Relaxed crystal structures

NaZn(CO3)(OH) (Pc), relaxed in r2SCAN:
{"group": "Pc", "cell": {"a": 3.36, "b": 5.453, "c": 9.243, "beta": 98.25}, "sites": [["Na", "2a", 0, 0.1646, 0], ["Zn", "2a", 0.4211, 0.3424, 0.3855], ["H", "2a", 0.8171, 0.0876, 0.2594], ["C", "2a", 0.4615, 0.2858, 0.6758], ["O", "2a", 0.3899, 0.4721, 0.5894], ["O", "2a", 0.4548, 0.3128, 0.8146], ["O", "2a", 0.5391, 0.077, 0.6238], ["O", "2a", 0.9068, 0.1861, 0.3469]]}

Na2ZnO2 (Ibam), relaxed in r2SCAN:
{"group": "Ibam", "cell": {"a": 5.57, "b": 8.872, "c": 5.287}, "sites": [["Na", "8j", 0.1183, 0.3489, 0], ["Zn", "4a", 0, 0, 0.25], ["O", "8j", 0.2136, 0.101, 0]]}

Na4Zn3Sb2O10 (Cm), relaxed in r2SCAN:
{"group": "Cm", "cell": {"a": 5.334, "b": 15.261, "c": 5.854, "beta": 107.71}, "sites": [["Na", "4b", 0.167, 0.1936, 0.5], ["Na", "4b", 0.2073, 0.4081, 0.5398], ["Zn", "2a", 0.0161, 0, 0.0585], ["Zn", "4b", -0.0047, 0.2003, 0.0004], ["Sb", "4b", -0.0046, 0.3964, 0.0039], ["O", "2a", 0.4246, 0, 0.2059], ["O", "2a", 0.5889, 0, 0.8197], ["O", "4b", 0.4134, 0.1948, 0.2107], ["O", "4b", 0.584, 0.1928, 0.7947], ["O", "4b", 0.3709, 0.397, 0.2027], ["O", "4b", 0.6188, 0.399, 0.8231]]}

Na4Zn2Sn3O10 (Cm), relaxed in r2SCAN:
{"group": "Cm", "cell": {"a": 5.379, "b": 15.629, "c": 5.939, "beta": 108.91}, "sites": [["Na", "4b", 0.167, 0.1883, 0.51], ["Na", "4b", 0.154, 0.4072, 0.47], ["Sn", "2a", 0.0044, 0, 0.0021], ["Sn", "4b", -0.0087, 0.2005, -0.0059], ["Zn", "4b", -0.0124, 0.408, -0.045], ["O", "2a", 0.3979, 0, 0.167], ["O", "2a", 0.6217, 0, 0.7794], ["O", "4b", 0.3855, 0.2075, 0.1987], ["O", "4b", 0.5905, 0.2043, 0.7882], ["O", "4b", 0.3999, 0.3986, 0.1847], ["O", "4b", 0.581, 0.3961, 0.7956]]}

Na3ZnGaO4 (Pc), relaxed in r2SCAN:
{"group": "Pc", "cell": {"a": 5.294, "b": 8.578, "c": 5.563, "beta": 90.52}, "sites": [["Na", "2a", 0.109, 0.9476, 0.103], ["Na", "2a", 0.2734, 0.6168, 0.1624], ["Na", "2a", 0.7546, 0.6049, 1.0153], ["Zn", "2a", 0.1383, 0.7243, 0.6138], ["Ga", "2a", 0.6376, 0.7597, 0.5726], ["O", "2a", 0.3718, 0.8434, 0.3997], ["O", "2a", 0.8757, 0.6398, 0.3955], ["O", "2a", 0.4265, 0.6238, 0.7627], ["O", "2a", 0.8811, 0.8406, 0.7852]]}
